Relaxed surfaces of OsSbSe (P21/c)

Miller indices refer to the conventional cell with roughly a = 6.4 Å, b = 6.3 Å, c = 6.5 Å, beta = 113.7°. A slab's termination, or an adsorbate's site, needn't be the most stable one. Unless it was free, the lattice is the bulk crystal's, which may come from another functional.

A (010) slab (8 Os, 8 Sb and 8 Se atoms), relaxed in r2SCAN+rVV10:
24
Lattice="6.3923 0 0 -2.4964 5.9276 0 0 0 25.5672" pbc="T T F"
Se 1.736 1.014 7.139
Sb 4.04 3.665 7.113
Os -0.152 4.817 8.133
Os 3.931 1.188 8.207
Sb -0.058 2.249 8.832
Se 2.148 4.852 8.861
Se 3.376 1.904 10.36
Sb -1.273 5.204 10.37
Os 1.088 1.776 11.226
Os 2.822 4.142 11.179
Se 0.539 4.041 12.048
Sb 5.178 0.713 12.06
Se 1.787 1.077 13.519
Sb 3.93 3.677 13.507
Os -0.161 4.739 14.341
Os 4.07 1.178 14.388
Sb -0.025 2.24 15.197
Se 2.128 4.868 15.207
Se 3.396 1.888 16.706
Sb -1.306 5.213 16.735
Os 1.097 1.853 17.434
Os 2.683 4.151 17.36
Se 0.488 3.978 18.428
Sb 5.288 0.701 18.454

A (11-1) slab (12 Os, 12 Sb and 12 Se atoms), relaxed in r2SCAN+rVV10:
36
Lattice="7.0933 0 0 -3.5109 8.2748 0 0 0 26.3477" pbc="T T F"
Se -1.691 5.068 7.288
Sb 1.731 5.279 7.678
Se 3.644 1.833 8.28
Sb -0.069 1.602 8.564
Os 3.902 4.221 8.995
Os -0.304 4.19 9.14
Os 2.147 0.166 9.194
Os 1.442 8.235 9.17
Sb 3.68 6.81 9.585
Se -0.112 6.527 10.004
Sb 1.866 3.917 10.679
Se 5.203 3.662 10.961
Se 1.852 1.235 11.289
Sb 5.245 0.975 11.538
Se 3.671 6.618 12.362
Sb -0.075 6.39 12.691
Os 0.286 0.704 13.111
Os 2.087 4.901 13.143
Os 3.225 0.674 13.237
Os 5.006 4.752 13.205
Sb 0.075 3.263 13.657
Se 3.422 3.035 13.986
Sb 5.36 0.403 14.81
Se 1.658 0.143 15.058
Se 1.89 5.991 15.386
Sb -1.866 5.736 15.669
Se 0.112 3.126 16.344
Sb 3.413 2.843 16.762
Os 1.364 1.212 17.153
Os 5.652 1.418 17.178
Os 0.304 5.463 17.207
Os 3.191 5.432 17.353
Sb 0.069 8.051 17.783
Se 3.449 7.82 18.068
Sb -1.731 4.374 18.67
Se 1.691 4.585 19.059

A (100) slab (8 Os, 8 Sb and 8 Se atoms), relaxed in r2SCAN+rVV10:
24
Lattice="6.3197 0 0 0 6.4318 0 0 0 24.3895" pbc="T T F"
Se 4.036 0.162 7.259
Se 5.444 3.377 7.259
Os 6.197 1.151 7.735
Os 3.283 4.367 7.735
Sb 2.29 2.003 8.296
Sb 0.87 5.219 8.296
Sb 5.442 1.114 10.158
Sb 4.038 4.33 10.158
Os 3.121 1.995 10.945
Os 0.039 5.211 10.945
Se 0.844 2.906 11.293
Se 2.316 6.122 11.293
Se 4.004 2.791 13.097
Se 5.476 6.007 13.097
Os 3.199 0.486 13.445
Os 6.281 3.702 13.445
Sb 0.878 1.367 14.232
Sb 2.282 4.583 14.232
Sb 4.03 0.478 16.093
Sb 5.45 3.694 16.093
Os 0.123 1.33 16.655
Os 3.037 4.546 16.655
Se 2.284 2.32 17.131
Se 0.876 5.535 17.131

A (001) slab (8 Os, 8 Sb and 8 Se atoms), relaxed in r2SCAN+rVV10:
24
Lattice="6.3197 0 0 0 6.3923 0 0 0 24.7998" pbc="T T F"
Sb 2.242 0.073 7.357
Se 0.827 3.06 7.563
Os 0.011 5.296 7.83
Os 3.024 2.287 8.349
Se 4.018 4.54 8.262
Sb 5.43 1.242 8.632
Sb 0.876 5.179 10.215
Se 2.31 1.793 10.546
Os 3.204 4.066 10.623
Os 0.028 1.088 11.216
Se 5.483 3.365 11.316
Sb 4.012 6.374 11.671
Sb 2.307 3.914 13.129
Se 0.837 0.531 13.484
Os 6.292 2.808 13.584
Os 3.116 6.222 14.177
Se 4.009 2.103 14.254
Sb 5.443 5.109 14.585
Sb 0.89 2.654 16.167
Os 3.295 1.609 16.451
Se 2.302 5.748 16.538
Os 6.308 4.993 16.97
Se 5.492 0.836 17.237
Sb 4.078 3.823 17.443
